Relaxed structures from a DFT study of interstitial Al at the Si core of the basal 90° Shockley partial in SiC (P63mc)

They can include metastable forms and reference structures, such as a clean host or a free molecule. Learned potentials proposed many of the starting structures, and made any amorphous part.

The defect in the dipole's cell (AlC448Si448, charge +1), relaxed in r2SCAN:
897
Lattice="19.5527 -20.1928 -1.5565 17.7566 20.1928 1.5522 0 0 12.3107" pbc="T T T"
Si 8.975 -2.389 -0.185
C 8.89 -5.508 -0.063
C 17.591 -17.965 -0.015
Si 19.382 -17.341 -0.011
C 19.459 -15.449 -0.011
Si 15.943 -14.797 -0.011
Si 21.248 -14.824 -0.013
C 15.97 -12.909 -0.011
C 21.284 -12.922 -0.014
Si 14.206 -12.277 -0.011
Si 19.512 -12.29 -0.013
Si 24.853 -12.31 -0.021
C 14.202 -10.405 -0.012
C 19.517 -10.399 -0.012
C 24.864 -10.396 -0.016
Si 12.426 -9.794 -0.013
Si 17.738 -9.769 -0.011
Si 23.079 -9.761 -0.014
Si 28.435 -9.763 -0.019
C 12.408 -7.921 -0.018
C 17.713 -7.877 -0.011
C 23.067 -7.851 -0.011
C 28.447 -7.83 -0.014
Si 8.883 -7.357 -0.035
Si 14.165 -7.286 -0.012
Si 19.479 -7.245 -0.01
Si 24.846 -7.208 -0.012
Si 30.246 -7.217 -0.027
C 14.123 -5.41 -0.009
C 19.422 -5.355 -0.008
C 24.809 -5.301 -0.007
C 30.284 -5.303 -0.041
Si 10.643 -4.89 -0.019
Si 5.415 -4.815 -0.022
Si 15.864 -4.751 -0.006
Si 21.182 -4.711 -0.011
Si 32.11 -4.692 -0.026
Si 26.601 -4.648 0.014
C 10.652 -3.059 -0.009
C 5.499 -2.929 -0.02
C 15.762 -2.86 0.001
C 21.056 -2.813 -0.016
C 26.421 -2.765 -0.023
C 32.235 -2.784 -0.046
Si 13.979 -2.256 0.003
Si 3.802 -2.239 0.008
Si 19.237 -2.197 -0.007
Si 24.498 -2.113 -0.046
Si 30.449 -2.12 -0.048
C 13.775 -0.368 0.028
C 19.033 -0.312 -0.002
C 36.03 -0.304 -0.012
C 4.064 -0.346 0.069
Si 5.939 0.243 0.121
Si 11.984 0.228 0.07
Si 27.176 0.58 0.355
Si 9.404 0.203 1.201
C 8.075 -3.031 1.363
Si 26.446 -1.644 1.439
Si 25.085 0.441 1.412
C 8.966 2.095 1.412
C 20.241 -17.98 1.532
C 22.123 -15.465 1.528
C 16.811 -15.432 1.527
Si 23.923 -14.851 1.52
Si 18.59 -14.808 1.527
C 13.325 -12.887 1.528
C 18.623 -12.913 1.526
C 23.954 -12.938 1.52
Si 16.856 -12.284 1.526
Si 22.178 -12.297 1.524
C 11.547 -10.416 1.527
C 16.857 -10.402 1.527
C 22.188 -10.396 1.526
C 27.541 -10.407 1.519
Si 9.771 -9.811 1.524
Si 15.081 -9.779 1.527
Si 20.403 -9.766 1.527
Si 25.762 -9.754 1.522
C 9.763 -7.948 1.512
C 15.057 -7.897 1.526
C 20.382 -7.866 1.529
C 25.766 -7.824 1.526
Si 11.526 -7.329 1.526
Si 16.816 -7.26 1.529
Si 22.155 -7.232 1.527
Si 27.559 -7.183 1.528
C 6.26 -5.459 1.515
C 11.506 -5.468 1.529
C 16.762 -5.375 1.532
C 22.1 -5.337 1.53
C 27.581 -5.238 1.539
Si 8.032 -4.88 1.457
Si 13.236 -4.79 1.529
Si 18.512 -4.728 1.531
Si 23.867 -4.687 1.526
Si 29.463 -4.669 1.523
C 2.904 -2.873 1.539
C 13.162 -2.899 1.542
C 18.394 -2.834 1.535
C 23.711 -2.791 1.528
C 29.814 -2.831 1.549
Si 6.378 -2.36 1.525
Si 11.392 -2.313 1.526
Si 16.593 -2.217 1.542
Si 21.882 -2.168 1.532
Si 33.205 -2.177 1.495
C 1.358 -0.317 1.548
C 21.661 -0.286 1.535
C 33.39 -0.281 1.496
Si 19.864 0.333 1.542
Si 35.191 0.339 1.52
Si 29.948 0.383 1.526
C 3.36 2.194 1.549
C 19.706 2.223 1.544
Si 5.187 2.797 1.543
Si 10.749 2.757 1.514
Si 16.142 2.822 1.546
Si 21.447 2.875 1.543
Si 31.868 2.891 1.545
C 5.251 4.698 1.534
C 10.685 4.66 1.529
C 16.061 4.712 1.543
C 21.386 4.754 1.548
C 31.922 4.774 1.544
Si 7.058 5.308 1.507
Si 12.467 5.315 1.538
Si 17.831 5.356 1.544
Si 28.421 5.452 1.55
C 7.078 7.231 1.525
C 12.443 7.226 1.539
C 17.796 7.25 1.544
C 23.115 7.28 1.549
C 28.423 7.315 1.544
Si 10.655 7.852 1.535
Si 16.012 7.868 1.542
Si 21.339 7.886 1.546
Si 26.648 7.912 1.55
C 10.66 9.772 1.537
C 16.009 9.763 1.542
C 21.329 9.763 1.543
C 26.643 9.771 1.539
Si 14.233 10.397 1.539
Si 19.56 10.394 1.543
Si 24.867 10.38 1.541
C 24.866 12.246 1.535
C 14.259 12.305 1.539
C 19.576 12.284 1.542
Si 16.05 12.925 1.541
Si 21.352 12.896 1.541
C 16.112 14.82 1.541
C 21.396 14.778 1.541
Si 17.909 15.447 1.544
C 18.033 17.343 1.548
Si 16.295 17.993 1.537
C 11.151 -0.423 1.592
C 16.376 -0.332 1.559
Si 3.164 0.303 1.566
Si 14.557 0.284 1.583
C 14.373 2.177 1.55
C 24.9 2.343 1.562
C 30.086 2.275 1.564
Si 26.642 2.979 1.607
C 26.659 4.835 1.578
Si 23.14 5.402 1.554
C 6.749 -0.524 1.757
C 28.133 -0.286 1.808
C 8.279 -0.529 2.471
Al 28.421 -2.152 2.587
Si 8.81 -2.36 2.905
Si 8.882 -7.344 3.046
C 8.879 -5.484 3.02
Si 10.616 -4.835 3.049
Si 24.54 -2.066 3.046
Si 30.737 -2.121 3.04
C 24.315 -0.196 3.046
C 30.871 -0.249 3.016
Si 7.943 2.719 2.97
C 7.955 4.643 3.025
C 17.587 -17.963 3.066
Si 19.379 -17.339 3.069
C 19.457 -15.448 3.066
Si 15.952 -14.783 3.067
Si 21.245 -14.822 3.065
C 15.976 -12.901 3.067
C 21.282 -12.921 3.063
Si 14.207 -12.28 3.068
Si 19.511 -12.289 3.066
Si 24.855 -12.312 3.056
C 14.204 -10.409 3.067
C 19.517 -10.398 3.067
C 24.866 -10.397 3.06
Si 12.429 -9.799 3.065
Si 17.737 -9.77 3.067
Si 23.081 -9.759 3.064
Si 28.435 -9.763 3.06
C 12.414 -7.931 3.06
C 17.713 -7.878 3.068
C 23.071 -7.845 3.066
C 28.448 -7.827 3.07
Si 14.168 -7.287 3.063
Si 19.479 -7.245 3.068
Si 24.852 -7.205 3.064
Si 30.251 -7.225 3.074
C 14.126 -5.41 3.064
C 19.421 -5.355 3.071
C 24.821 -5.286 3.064
C 30.296 -5.312 3.087
Si 5.416 -4.821 3.064
Si 15.864 -4.749 3.071
Si 21.18 -4.71 3.069
Si 26.613 -4.659 3.069
Si 32.14 -4.727 3.074
C 5.505 -2.943 3.072
C 10.574 -2.94 3.056
C 15.759 -2.856 3.078
C 21.049 -2.815 3.074
C 32.381 -2.838 3.1
C 26.525 -2.709 3.117
Si 3.797 -2.249 3.079
Si 13.97 -2.249 3.085
Si 19.234 -2.197 3.077
C 3.98 -0.35 3.108
C 13.689 -0.367 3.14
C 19.023 -0.314 3.076
C 36.021 -0.302 3.074
Si 5.772 0.24 3.145
Si 0.523 0.322 3.092
Si 17.227 0.312 3.087
Si 22.493 0.385 3.065
Si 32.614 0.377 3.051
C 6.072 2.131 3.066
C 11.657 2.119 3.086
C 17.057 2.205 3.084
C 22.327 2.262 3.087
C 32.726 2.259 3.077
Si 2.496 2.831 3.091
Si 13.446 2.782 3.09
Si 18.809 2.846 3.082
Si 24.055 2.925 3.096
Si 34.502 2.875 3.076
Si 29.278 3.002 3.095
C 13.373 4.681 3.08
C 18.733 4.732 3.083
C 24.023 4.797 3.103
C 29.299 4.847 3.084
Si 9.758 5.279 3.063
Si 15.152 5.334 3.083
Si 20.492 5.376 3.085
Si 25.774 5.442 3.109
Si 31.071 5.435 3.082
C 9.758 7.209 3.073
C 15.121 7.238 3.081
C 20.46 7.263 3.085
C 25.767 7.307 3.092
Si 7.978 7.862 3.067
Si 13.333 7.858 3.08
Si 18.681 7.878 3.082
Si 23.99 7.901 3.087
Si 29.308 7.915 3.083
C 13.335 9.765 3.08
C 18.673 9.764 3.081
C 23.983 9.766 3.081
Si 11.558 10.413 3.077
Si 16.901 10.396 3.081
Si 22.211 10.388 3.081
C 11.577 12.338 3.078
C 16.924 12.295 3.081
C 22.219 12.268 3.079
Si 13.379 12.941 3.076
Si 18.707 12.915 3.082
Si 23.992 12.865 3.073
C 13.434 14.845 3.073
C 18.764 14.805 3.083
Si 20.55 15.425 3.083
Si 15.25 15.461 3.079
C 15.388 17.359 3.076
Si 18.933 17.978 3.091
Si 11.813 0.218 3.187
C 27.521 2.387 3.161
Si 27.863 0.601 3.487
Si 8.341 0.212 4.292
C 8.061 -3.01 4.495
C 29.347 -2.617 4.493
Si 29.991 0.535 4.476
C 8.796 2.081 4.502
C 20.24 -17.978 4.607
C 22.123 -15.464 4.602
C 16.806 -15.437 4.605
Si 18.587 -14.81 4.606
Si 23.922 -14.849 4.595
C 13.321 -12.894 4.607
C 18.622 -12.915 4.605
C 23.954 -12.937 4.595
Si 16.856 -12.284 4.606
Si 22.178 -12.296 4.601
C 11.548 -10.415 4.604
C 16.856 -10.401 4.606
C 22.189 -10.394 4.603
C 27.539 -10.407 4.596
Si 9.771 -9.812 4.599
Si 15.08 -9.778 4.605
Si 20.405 -9.763 4.604
Si 25.759 -9.756 4.6
C 9.764 -7.95 4.584
C 15.056 -7.895 4.604
C 20.386 -7.862 4.606
C 25.759 -7.828 4.604
Si 11.525 -7.327 4.59
Si 16.816 -7.259 4.606
Si 22.161 -7.226 4.605
Si 27.545 -7.19 4.61
C 6.261 -5.466 4.596
C 11.504 -5.462 4.582
C 16.761 -5.374 4.609
C 22.112 -5.326 4.606
C 27.533 -5.244 4.621
Si 8.023 -4.871 4.556
Si 13.242 -4.801 4.603
Si 18.512 -4.728 4.61
Si 23.884 -4.67 4.605
Si 29.347 -4.636 4.583
C 2.907 -2.867 4.621
C 13.175 -2.921 4.613
C 18.392 -2.835 4.615
C 23.763 -2.764 4.608
Si 11.411 -2.366 4.625
Si 6.383 -2.3 4.608
Si 16.593 -2.218 4.618
Si 21.898 -2.166 4.61
Si 33.223 -2.174 4.636
C 1.373 -0.317 4.641
C 16.39 -0.332 4.626
C 21.652 -0.288 4.594
C 33.392 -0.28 4.61
Si 14.582 0.286 4.641
Si 19.858 0.331 4.61
Si 35.189 0.341 4.619
Si 25.053 0.42 4.618
C 3.374 2.189 4.633
C 14.388 2.18 4.624
C 19.703 2.223 4.621
C 24.94 2.301 4.642
C 30.144 2.382 4.62
Si 10.68 2.684 4.598
Si 5.207 2.782 4.626
Si 16.15 2.825 4.623
Si 21.442 2.874 4.623
Si 31.899 2.937 4.618
C 10.653 4.62 4.609
C 5.258 4.688 4.614
C 16.066 4.714 4.621
C 21.384 4.755 4.626
C 31.941 4.804 4.619
Si 7.065 5.295 4.586
Si 12.449 5.295 4.615
Si 17.834 5.357 4.622
Si 23.133 5.416 4.63
Si 28.422 5.446 4.634
C 7.081 7.224 4.602
C 12.435 7.215 4.616
C 17.797 7.251 4.622
C 23.112 7.289 4.627
C 28.424 7.311 4.625
Si 10.653 7.852 4.612
Si 16.013 7.868 4.62
Si 21.336 7.89 4.624
Si 26.648 7.911 4.628
C 10.66 9.773 4.616
C 16.009 9.764 4.619
C 21.328 9.765 4.621
C 26.642 9.77 4.617
Si 14.234 10.399 4.618
Si 19.558 10.395 4.621
Si 24.867 10.381 4.618
C 14.259 12.308 4.619
C 19.575 12.284 4.621
C 24.867 12.251 4.612
Si 16.05 12.926 4.62
Si 21.351 12.895 4.619
C 16.112 14.822 4.622
C 21.396 14.776 4.62
Si 17.91 15.448 4.624
C 18.032 17.347 4.631
Si 16.293 17.994 4.629
C 6.597 -0.404 4.686
Si 3.192 0.298 4.666
Si 26.654 2.984 4.687
C 26.657 4.836 4.654
Si 27.207 -2.005 4.769
C 11.02 -0.536 4.835
C 26.845 -0.198 4.817
C 9.48 -0.556 5.513
Si 8.974 -2.389 5.97
C 17.586 -17.966 6.14
Si 19.379 -17.342 6.145
C 19.458 -15.45 6.144
Si 15.941 -14.797 6.144
Si 21.247 -14.824 6.143
C 15.969 -12.909 6.144
C 21.284 -12.922 6.141
Si 14.204 -12.278 6.144
Si 19.512 -12.29 6.143
Si 24.853 -12.311 6.134
C 14.202 -10.406 6.143
C 19.518 -10.398 6.143
C 24.864 -10.397 6.139
Si 12.426 -9.794 6.142
Si 17.738 -9.768 6.144
Si 23.08 -9.758 6.142
Si 28.434 -9.765 6.137
C 12.408 -7.921 6.137
C 17.714 -7.876 6.145
C 23.07 -7.845 6.144
C 28.445 -7.831 6.143
Si 8.883 -7.357 6.121
Si 14.165 -7.286 6.143
Si 19.481 -7.244 6.145
Si 24.85 -7.203 6.144
Si 30.24 -7.212 6.131
C 8.89 -5.508 6.092
C 14.123 -5.41 6.146
C 19.424 -5.354 6.147
C 24.818 -5.285 6.148
C 30.266 -5.28 6.121
Si 10.643 -4.89 6.136
Si 5.416 -4.815 6.133
Si 15.864 -4.751 6.149
Si 21.184 -4.708 6.147
Si 32.097 -4.694 6.135
C 10.651 -3.059 6.146
C 5.5 -2.929 6.136
C 21.057 -2.813 6.15
C 32.176 -2.784 6.118
Si 30.389 -2.096 6.099
C 24.206 -0.254 6.124
C 30.652 -0.218 6.075
Si 22.455 0.357 6.14
Si 32.518 0.373 6.124
C 11.683 2.121 6.141
Si 7.954 2.723 6.089
C 7.958 4.646 6.124
Si 9.758 5.282 6.143
Si 7.978 7.862 6.144
Si 26.606 -4.637 6.188
C 15.76 -2.86 6.156
Si 13.977 -2.256 6.158
Si 3.804 -2.239 6.165
Si 19.237 -2.198 6.154
Si 24.575 -2.106 6.181
C 13.774 -0.368 6.183
C 4.064 -0.346 6.226
C 19.031 -0.313 6.16
C 36.031 -0.304 6.152
Si 11.983 0.228 6.226
Si 0.518 0.324 6.168
Si 17.22 0.311 6.17
C 6.102 2.141 6.182
C 17.055 2.204 6.165
C 22.33 2.25 6.158
C 32.704 2.254 6.154
C 27.508 2.355 6.233
Si 2.493 2.834 6.166
Si 13.457 2.794 6.153
Si 18.81 2.843 6.163
Si 24.048 2.943 6.166
Si 29.267 2.944 6.178
Si 34.491 2.868 6.158
C 13.377 4.688 6.155
C 18.733 4.73 6.163
C 24.02 4.806 6.166
C 29.292 4.813 6.169
Si 15.155 5.337 6.157
Si 20.493 5.375 6.165
Si 25.775 5.445 6.187
Si 31.063 5.422 6.16
C 9.758 7.211 6.15
C 15.122 7.239 6.158
C 20.46 7.262 6.163
C 25.766 7.308 6.17
Si 13.334 7.856 6.154
Si 18.681 7.877 6.161
Si 23.99 7.902 6.166
Si 29.308 7.917 6.161
C 13.337 9.762 6.156
C 18.673 9.764 6.16
C 23.983 9.767 6.158
Si 11.56 10.407 6.157
Si 16.901 10.396 6.159
Si 22.211 10.388 6.159
C 11.585 12.324 6.162
C 16.925 12.295 6.16
C 22.219 12.267 6.157
Si 13.383 12.935 6.164
Si 18.707 12.916 6.16
Si 23.993 12.862 6.153
C 13.444 14.835 6.172
C 18.765 14.806 6.163
Si 20.551 15.428 6.162
Si 15.255 15.459 6.169
C 15.4 17.357 6.184
Si 18.935 17.979 6.175
C 26.515 -2.699 6.29
Si 5.939 0.243 6.277
Si 27.145 0.553 6.557
Si 9.404 0.203 7.356
C 8.076 -3.031 7.518
Si 8.032 -4.88 7.612
Si 25.054 0.539 7.578
C 8.966 2.095 7.568
C 20.239 -17.98 7.687
C 22.123 -15.466 7.683
C 16.808 -15.435 7.681
Si 23.922 -14.851 7.675
Si 18.587 -14.809 7.681
C 13.325 -12.888 7.684
C 18.623 -12.914 7.681
C 23.954 -12.938 7.675
Si 16.856 -12.284 7.681
Si 22.178 -12.297 7.679
C 11.547 -10.416 7.682
C 16.857 -10.402 7.681
C 22.188 -10.395 7.68
C 27.539 -10.408 7.674
Si 9.771 -9.811 7.68
Si 15.081 -9.78 7.682
Si 20.404 -9.765 7.682
Si 25.759 -9.757 7.678
C 9.763 -7.948 7.667
C 15.057 -7.898 7.681
C 20.384 -7.864 7.684
C 25.76 -7.831 7.681
Si 11.526 -7.329 7.681
Si 16.816 -7.26 7.684
Si 22.158 -7.229 7.684
Si 27.548 -7.194 7.687
C 6.261 -5.46 7.67
C 11.505 -5.468 7.684
C 16.761 -5.375 7.686
C 22.106 -5.333 7.685
C 27.554 -5.268 7.697
Si 13.236 -4.79 7.685
Si 18.511 -4.729 7.686
Si 23.875 -4.68 7.689
Si 29.386 -4.659 7.677
C 2.907 -2.874 7.697
C 13.161 -2.899 7.697
C 18.388 -2.836 7.689
C 23.743 -2.784 7.695
C 29.453 -2.759 7.657
Si 6.38 -2.36 7.681
Si 11.391 -2.313 7.681
Si 16.59 -2.218 7.697
Si 21.902 -2.174 7.693
Si 33.131 -2.174 7.678
C 11.151 -0.423 7.747
C 1.359 -0.317 7.706
C 16.374 -0.332 7.716
C 21.67 -0.292 7.695
C 33.371 -0.283 7.654
Si 3.164 0.303 7.722
Si 14.556 0.284 7.739
Si 19.869 0.33 7.701
Si 35.178 0.336 7.679
Si 29.929 0.393 7.679
C 3.36 2.195 7.705
C 14.372 2.177 7.706
C 19.712 2.221 7.701
C 30.084 2.282 7.713
C 24.9 2.389 7.715
Si 5.187 2.797 7.698
Si 10.749 2.756 7.67
Si 16.142 2.822 7.702
Si 21.455 2.868 7.702
Si 31.862 2.893 7.699
C 5.251 4.698 7.689
C 10.685 4.66 7.685
C 16.061 4.712 7.699
C 21.389 4.75 7.705
C 26.661 4.845 7.734
C 31.921 4.775 7.698
Si 7.058 5.308 7.662
Si 12.466 5.315 7.694
Si 17.831 5.355 7.7
Si 23.139 5.405 7.713
Si 28.424 5.455 7.706
C 7.078 7.231 7.68
C 12.442 7.226 7.694
C 17.796 7.25 7.699
C 23.115 7.282 7.706
C 28.424 7.317 7.699
Si 10.654 7.851 7.691
Si 16.012 7.868 7.698
Si 21.339 7.887 7.702
Si 26.649 7.913 7.706
C 10.659 9.771 7.694
C 16.009 9.762 7.698
C 21.329 9.763 7.698
C 26.643 9.772 7.695
Si 14.234 10.396 7.698
Si 19.56 10.394 7.698
Si 24.867 10.38 7.696
C 24.866 12.247 7.69
C 14.261 12.303 7.701
C 19.577 12.284 7.698
Si 16.052 12.923 7.701
Si 21.352 12.896 7.697
C 16.114 14.818 7.706
C 21.397 14.778 7.697
Si 17.911 15.446 7.706
C 18.035 17.343 7.716
Si 16.297 17.993 7.716
Si 27.658 -2.09 7.78
Si 26.653 2.994 7.767
C 6.75 -0.524 7.912
C 28.154 -0.242 7.892
C 8.279 -0.529 8.627
Si 8.81 -2.36 9.061
Si 7.943 2.719 9.126
C 17.582 -17.965 9.219
Si 19.375 -17.341 9.223
C 19.455 -15.449 9.221
Si 15.952 -14.784 9.222
Si 21.244 -14.823 9.22
C 15.976 -12.901 9.222
C 21.282 -12.921 9.218
Si 14.208 -12.279 9.223
Si 19.51 -12.29 9.22
Si 24.855 -12.313 9.211
C 14.204 -10.408 9.222
C 19.517 -10.399 9.221
C 24.865 -10.399 9.216
Si 12.429 -9.799 9.22
Si 17.737 -9.771 9.222
Si 23.081 -9.759 9.219
Si 28.434 -9.764 9.216
C 12.414 -7.932 9.215
C 17.712 -7.879 9.222
C 23.071 -7.846 9.222
C 28.444 -7.833 9.223
Si 8.882 -7.344 9.201
Si 14.167 -7.288 9.218
Si 19.478 -7.246 9.223
Si 24.853 -7.204 9.221
Si 30.239 -7.209 9.224
C 8.879 -5.484 9.175
C 14.126 -5.411 9.219
C 19.419 -5.357 9.225
C 24.823 -5.29 9.22
C 30.266 -5.288 9.228
Si 5.417 -4.821 9.22
Si 10.616 -4.835 9.205
Si 15.863 -4.749 9.226
Si 21.178 -4.713 9.223
Si 32.098 -4.701 9.222
Si 26.615 -4.627 9.23
C 5.507 -2.943 9.227
C 10.574 -2.94 9.211
C 15.757 -2.856 9.234
C 21.039 -2.821 9.218
C 32.193 -2.804 9.224
C 26.564 -2.69 9.232
Si 3.8 -2.249 9.234
Si 13.969 -2.25 9.241
Si 19.231 -2.2 9.227
Si 24.654 -2.119 9.197
Si 30.422 -2.115 9.217
C 19.023 -0.316 9.23
C 30.825 -0.253 9.168
C 36.015 -0.303 9.227
C 24.397 -0.238 9.168
Si 0.519 0.321 9.246
Si 17.227 0.311 9.242
Si 22.531 0.362 9.214
Si 32.573 0.36 9.204
C 6.072 2.131 9.221
C 11.656 2.119 9.241
C 17.058 2.204 9.238
C 22.344 2.248 9.244
C 32.715 2.252 9.23
Si 2.495 2.831 9.247
Si 13.445 2.782 9.245
Si 18.811 2.845 9.237
Si 34.492 2.87 9.23
C 7.954 4.643 9.18
C 13.372 4.681 9.235
C 18.733 4.731 9.238
C 29.299 4.844 9.24
Si 9.758 5.278 9.219
Si 15.152 5.335 9.238
Si 20.493 5.375 9.241
Si 31.071 5.433 9.238
C 9.757 7.208 9.228
C 15.12 7.238 9.237
C 20.46 7.262 9.24
C 25.768 7.307 9.249
Si 7.978 7.862 9.222
Si 13.332 7.858 9.236
Si 18.681 7.877 9.238
Si 23.991 7.901 9.245
Si 29.309 7.915 9.239
C 13.333 9.766 9.236
C 18.674 9.763 9.237
C 23.983 9.766 9.237
Si 11.555 10.416 9.232
Si 16.902 10.395 9.237
Si 22.212 10.388 9.237
C 11.573 12.345 9.233
C 16.927 12.293 9.238
C 22.22 12.267 9.235
Si 13.375 12.947 9.234
Si 18.708 12.914 9.238
Si 23.993 12.865 9.229
C 18.767 14.804 9.241
C 13.421 14.85 9.233
Si 20.552 15.425 9.239
Si 15.237 15.464 9.238
C 15.342 17.364 9.238
C 3.982 -0.35 9.264
C 13.688 -0.368 9.296
Si 5.773 0.24 9.3
Si 11.813 0.218 9.342
C 27.525 2.368 9.309
Si 24.061 2.931 9.268
Si 29.278 2.995 9.251
C 24.025 4.799 9.263
Si 25.778 5.444 9.268
Si 18.936 17.978 9.25
Si 27.877 0.558 9.607
Si 8.341 0.212 10.448
Si 29.976 0.535 10.629
C 9.764 -7.95 10.74
Si 11.525 -7.327 10.745
C 11.504 -5.463 10.738
Si 8.024 -4.871 10.711
C 8.062 -3.01 10.651
C 23.733 -2.783 10.713
Si 21.896 -2.173 10.743
Si 33.17 -2.177 10.744
C 21.663 -0.293 10.737
C 8.796 2.081 10.657
Si 7.065 5.294 10.742
C 20.239 -17.978 10.76
C 22.122 -15.464 10.757
C 16.807 -15.437 10.761
Si 18.588 -14.81 10.761
Si 23.922 -14.849 10.75
C 13.323 -12.892 10.763
C 18.623 -12.915 10.76
C 23.954 -12.937 10.751
Si 16.856 -12.284 10.761
Si 22.178 -12.297 10.756
C 11.548 -10.416 10.76
C 16.856 -10.401 10.762
C 22.188 -10.396 10.758
C 27.539 -10.408 10.752
Si 9.771 -9.812 10.755
Si 15.081 -9.778 10.76
Si 20.404 -9.765 10.76
Si 25.759 -9.756 10.755
C 15.056 -7.895 10.759
C 20.384 -7.865 10.761
C 25.758 -7.832 10.76
Si 16.816 -7.26 10.761
Si 22.158 -7.23 10.761
Si 27.544 -7.187 10.761
C 6.261 -5.466 10.752
C 16.761 -5.375 10.764
C 22.106 -5.334 10.761
C 27.534 -5.256 10.773
Si 13.242 -4.801 10.759
Si 18.511 -4.729 10.764
Si 23.877 -4.681 10.753
Si 29.343 -4.615 10.76
C 2.907 -2.868 10.773
C 13.176 -2.921 10.769
C 18.39 -2.837 10.768
C 29.342 -2.643 10.769
Si 11.411 -2.366 10.781
Si 6.384 -2.301 10.763
Si 16.593 -2.218 10.772
Si 27.362 -2.075 10.83
C 6.598 -0.404 10.842
C 1.373 -0.318 10.793
C 16.389 -0.332 10.78
C 33.375 -0.283 10.756
Si 3.191 0.298 10.82
Si 14.582 0.286 10.796
Si 19.865 0.33 10.758
Si 35.176 0.339 10.768
Si 25.102 0.392 10.77
C 3.374 2.189 10.788
C 14.388 2.18 10.778
C 19.706 2.221 10.774
C 24.956 2.284 10.798
C 30.148 2.383 10.777
Si 10.68 2.684 10.753
Si 5.207 2.782 10.781
Si 16.15 2.825 10.777
Si 21.447 2.869 10.778
Si 31.899 2.934 10.772
Si 26.668 2.974 10.834
C 10.653 4.62 10.764
C 5.258 4.688 10.769
C 16.066 4.714 10.775
C 21.385 4.752 10.779
C 26.662 4.829 10.81
C 31.943 4.804 10.775
Si 12.449 5.295 10.771
Si 17.833 5.357 10.777
Si 23.135 5.412 10.79
Si 28.426 5.444 10.79
C 7.08 7.223 10.758
C 12.434 7.215 10.772
C 17.797 7.251 10.776
C 23.112 7.286 10.783
C 28.425 7.31 10.78
Si 10.652 7.852 10.767
Si 16.012 7.868 10.775
Si 21.337 7.889 10.779
Si 26.649 7.91 10.785
C 10.659 9.772 10.77
C 16.009 9.763 10.774
C 21.328 9.764 10.776
C 26.643 9.769 10.773
Si 14.233 10.401 10.772
Si 19.559 10.394 10.776
Si 24.868 10.381 10.774
C 14.258 12.309 10.772
C 19.577 12.283 10.776
C 24.868 12.251 10.767
Si 16.05 12.926 10.774
Si 21.352 12.895 10.775
C 16.109 14.821 10.774
C 21.397 14.775 10.776
Si 17.907 15.448 10.777
C 18.024 17.347 10.781
Si 16.278 17.993 10.777
C 11.02 -0.536 10.991
C 26.889 -0.241 10.965
C 9.481 -0.556 11.669
C 24.183 -0.256 12.239
C 30.654 -0.224 12.237
Si 7.954 2.723 12.245
Si 0.517 0.324 12.319
Si 17.221 0.311 12.322
Si 22.453 0.367 12.285
Si 32.518 0.372 12.277
C 6.102 2.141 12.337
C 11.683 2.12 12.297
C 17.055 2.204 12.318
C 22.325 2.254 12.313
C 32.706 2.253 12.311
Si 2.493 2.834 12.32
Si 13.458 2.794 12.308
Si 18.81 2.843 12.315
Si 24.058 2.918 12.329
Si 34.492 2.868 12.312
Si 29.285 2.955 12.33
C 7.958 4.646 12.279
C 13.377 4.688 12.31
C 18.733 4.73 12.316
C 24.023 4.792 12.321
C 29.3 4.82 12.328
Si 9.758 5.282 12.298
Si 15.155 5.338 12.312
Si 20.492 5.375 12.318
Si 25.775 5.437 12.341
Si 31.068 5.426 12.316
C 9.758 7.211 12.305
C 15.122 7.239 12.313
C 20.46 7.262 12.317
C 25.767 7.303 12.325
Si 7.978 7.862 12.3
Si 13.334 7.857 12.309
Si 18.681 7.877 12.316
Si 23.991 7.9 12.321
Si 29.309 7.916 12.317
C 13.336 9.763 12.31
C 18.673 9.763 12.315
C 23.984 9.766 12.314
Si 11.559 10.41 12.308
Si 16.901 10.396 12.313
Si 22.212 10.387 12.314
C 11.582 12.328 12.308
C 16.925 12.295 12.313
C 22.22 12.266 12.313
Si 13.379 12.943 12.311
Si 18.707 12.915 12.314
Si 23.994 12.862 12.308
C 13.434 14.843 12.31
C 18.765 14.806 12.315
Si 20.551 15.428 12.316
Si 15.245 15.463 12.312
C 15.368 17.362 12.311
Si 18.934 17.979 12.324
C 27.539 2.37 12.387
